Relaxed crystal structures

CsLi2Cl3 (Pbcn), relaxed in r2SCAN+rVV10:
{"group": "Pbcn", "cell": {"a": 12.291, "b": 7.302, "c": 6.744}, "sites": [["Cs", "4c", 0, 0.189, 0.25], ["Li", "8d", 0.1862, 0.3532, 0.7392], ["Cl", "4c", 0, 0.6778, 0.25], ["Cl", "8d", 0.2433, 0.0996, 0.5572]]}

KLi2CuCl4 (I-42m), relaxed in r2SCAN+rVV10:
{"group": "I-42m", "cell": {"a": 6.514, "c": 8.102}, "sites": [["K", "2a", 0, 0, 0], ["Cu", "2b", 0, 0, 0.5], ["Li", "4d", 0, 0.5, 0.25], ["Cl", "8i", 0.205, 0.205, 0.3355]]}

CsLiCl2 (I-4m2), relaxed in r2SCAN+rVV10:
{"group": "I-4m2", "cell": {"a": 4.014, "c": 13.411}, "sites": [["Cs", "2a", 0, 0, 0], ["Li", "2c", 0, 0.5, 0.25], ["Cl", "4e", 0, 0, 0.3487]]}

LiTlCl2 (I4/mcm), relaxed in r2SCAN+rVV10:
{"group": "I4/mcm", "cell": {"a": 7.535, "c": 6.597}, "sites": [["Tl", "4a", 0, 0, 0.25], ["Li", "4b", 0, 0.5, 0.25], ["Cl", "8h", 0.1637, 0.6637, 0]]}

CsLi2TlCl4 (P4/mcc), relaxed in r2SCAN+rVV10:
{"group": "P4/mcc", "cell": {"a": 7.717, "c": 6.859}, "sites": [["Cs", "2a", 0, 0, 0.25], ["Tl", "2c", 0.5, 0.5, 0.25], ["Li", "4f", 0, 0.5, 0.25], ["Cl", "8m", 0.1662, 0.3506, 0]]}

Li2BaCl4 (I-42m), relaxed in r2SCAN+rVV10:
{"group": "I-42m", "cell": {"a": 6.64, "c": 7.731}, "sites": [["Ba", "2a", 0, 0, 0], ["Li", "4d", 0, 0.5, 0.25], ["Cl", "8i", 0.208, 0.208, 0.3306]]}

KLi2TlCl4 (I422), relaxed in r2SCAN+rVV10:
{"group": "I422", "cell": {"a": 7.413, "c": 6.685}, "sites": [["K", "2a", 0, 0, 0], ["Tl", "2b", 0, 0, 0.5], ["Li", "4c", 0, 0.5, 0], ["Cl", "8j", 0.1658, 0.6658, 0.25]]}

LiTlCl2 (I4/mcm), relaxed in r2SCAN:
{"group": "I4/mcm", "cell": {"a": 7.612, "c": 6.66}, "sites": [["Tl", "4a", 0, 0, 0.25], ["Li", "4b", 0, 0.5, 0.25], ["Cl", "8h", 0.1624, 0.6624, 0]]}

Li2TlCuCl4 (I-42m), relaxed in r2SCAN:
{"group": "I-42m", "cell": {"a": 6.467, "c": 8.837}, "sites": [["Tl", "2a", 0, 0, 0], ["Cu", "2b", 0, 0, 0.5], ["Li", "4d", 0, 0.5, 0.25], ["Cl", "8i", 0.2, 0.2, 0.3386]]}

FrLiCl2 (I-4m2), relaxed in r2SCAN+rVV10:
{"group": "I-4m2", "cell": {"a": 4.09, "c": 13.433}, "sites": [["Fr", "2a", 0, 0, 0], ["Li", "2c", 0, 0.5, 0.25], ["Cl", "4e", 0, 0, 0.3454]]}

CsLi2TlCl4 (I422), relaxed in r2SCAN:
{"group": "I422", "cell": {"a": 7.806, "c": 6.946}, "sites": [["Cs", "2a", 0, 0, 0], ["Tl", "2b", 0, 0, 0.5], ["Li", "4c", 0, 0.5, 0], ["Cl", "8j", 0.1563, 0.6563, 0.25]]}

LiCl (P63mc), relaxed in r2SCAN+rVV10:
{"group": "P6_3mc", "cell": {"a": 3.87, "c": 6.189}, "sites": [["Li", "2b", "1/3", "2/3", 0.382], ["Cl", "2b", "1/3", "2/3", 0.0009]]}
